Relaxed surfaces of Hg3CdTe4 (P-43m)

Miller indices refer to the conventional cell with roughly a = 6.6 Å. A slab's termination, or an adsorbate's site, needn't be the most stable one. Unless it was free, the lattice is the bulk crystal's, which may come from another functional.

A (100) slab (2 Cd, 6 Hg and 8 Te atoms), relaxed in r2SCAN:
16
Lattice="6.5693 0 0 0 6.5693 0 0 0 27.5187" pbc="T T F"
Hg 3.285 0 8.613
Te 5.152 1.857 8.768
Te 1.417 4.712 8.768
Cd 0 0 10.466
Hg 3.285 3.285 10.462
Te 1.7 1.579 12.122
Te 4.869 4.991 12.122
Hg 0 3.285 13.578
Hg 3.285 0 13.94
Te 4.991 1.7 15.397
Te 1.579 4.869 15.397
Cd 0 0 17.053
Hg 3.285 3.285 17.057
Te 1.857 1.417 18.751
Te 4.712 5.152 18.751
Hg 0 3.285 18.905

A (100) slab (2 Cd, 6 Hg and 8 Te atoms), relaxed in r2SCAN with the first 8 atoms held:
16
Lattice="6.5693 0 0 0 6.5693 0 0 0 25.8792" pbc="T T F"
Hg 3.285 0 10.475
Hg 0 3.285 10.475
Te 4.93 1.639 12.12
Te 1.639 4.93 12.12
Cd 0 0 13.759
Hg 3.285 3.285 13.759
Te 1.639 1.639 15.399
Te 4.93 4.93 15.399
Hg 3.285 3.285 5.407
Cd 0 0 8.672
Te 1.867 1.867 8.775
Te 4.703 4.703 8.775
Hg 3.285 0 17.098
Hg 0 3.285 17.098
Te 5.578 0.991 18.699
Te 0.991 5.578 18.699

A (110) slab (3 Cd, 9 Hg and 12 Te atoms), relaxed in r2SCAN with the first 8 atoms held:
24
Lattice="6.5693 0 0 0 9.2904 0 0 0 25.9971" pbc="T T F"
Cd 0 0 11.835
Te 4.93 2.319 11.835
Hg 0 4.645 11.835
Te 4.93 6.972 11.835
Te 1.639 0 14.154
Hg 3.285 2.323 14.158
Te 1.639 4.645 14.162
Hg 3.285 6.968 14.158
Te 4.849 2.326 6.98
Te 4.849 6.965 6.98
Hg 6.153 0 7.796
Cd 6.154 4.645 7.807
Hg 3.411 2.321 9.388
Hg 3.411 6.97 9.388
Te 1.719 0 9.576
Te 1.725 4.645 9.569
Te 5.008 2.314 16.425
Te 5.008 6.977 16.425
Hg 0.141 0 16.608
Cd 0.076 4.645 16.57
Hg 2.856 2.335 18.187
Hg 2.856 6.956 18.187
Te 1.577 0 19.012
Te 1.537 4.645 18.983

A (310) slab (5 Cd, 15 Hg and 20 Te atoms), relaxed in r2SCAN with the first 24 atoms held:
40
Lattice="6.5693 0 0 0 20.7741 0 0 0 27.8831" pbc="T T F"
Te 4.93 4.151 11.343
Hg 3.285 9.348 11.345
Te 4.93 14.545 11.347
Hg 3.285 19.735 11.345
Te 1.639 1.041 12.38
Hg 0 6.232 12.384
Te 1.639 11.424 12.387
Cd 0 16.619 12.384
Hg 3.285 3.116 13.422
Te 4.93 8.313 13.424
Hg 3.285 13.503 13.422
Te 4.93 18.693 13.42
Hg 0 0 14.461
Te 1.639 5.192 14.465
Cd 0 10.387 14.461
Te 1.639 15.582 14.457
Te 4.93 2.081 15.501
Hg 3.285 7.271 15.5
Te 4.93 12.461 15.498
Hg 3.285 17.658 15.5
Cd 0 4.155 16.538
Te 1.639 9.35 16.535
Hg 0 14.542 16.538
Te 1.639 19.734 16.542
Te 1.352 3.319 8.169
Hg 3.213 1.496 8.55
Te 5.075 20.531 9.208
Hg 2.733 5.104 9.908
Te 1.484 7.495 10.152
Te 1.244 18.035 10.175
Cd 6.5 1.976 10.299
Hg 3.108 16.236 10.573
Hg 6.389 7.654 17.307
Hg 3.193 1.167 17.571
Te 4.537 5.844 17.708
Te 4.774 16.412 17.723
Cd 5.997 18.825 17.988
Te 1.766 3.372 18.682
Hg 6.473 1.63 19.339
Te 4.622 20.573 19.728

A (210) slab (4 Cd, 12 Hg and 16 Te atoms), relaxed in r2SCAN with the first 12 atoms held:
32
Lattice="6.5693 0 0 0 14.6895 0 0 0 26.8622" pbc="T T F"
Hg 3.285 4.407 11.597
Cd 0 11.752 11.597
Te 1.639 6.609 12.335
Te 4.93 13.951 12.33
Hg 0 1.469 13.066
Hg 3.285 8.814 13.066
Te 4.93 3.676 13.802
Te 1.639 11.018 13.796
Cd 0 5.876 14.535
Hg 3.285 13.221 14.535
Te 1.639 0.733 15.273
Te 4.93 8.075 15.268
Te 4.668 0.935 7.829
Hg 6.523 13.861 8.479
Hg 1.812 8.349 8.8
Cd 5.998 2.913 9.341
Te 4.675 5.311 9.27
Te 1.796 12.194 9.368
Hg 3.233 14.53 10.13
Hg 6.111 7.317 10.577
Te 1.639 2.17 10.85
Te 4.746 9.711 10.774
Hg 3.177 3.07 16.004
Hg 0.147 10.133 16.058
Te 5.171 12.498 16.573
Te 1.451 5.125 16.891
Hg 2.757 7.553 16.977
Cd 6.527 0.149 17.486
Hg 2.941 12.047 18.167
Te 4.294 1.702 18.437
Te 1.6 9.663 18.425
Te 2.336 14.579 19.288
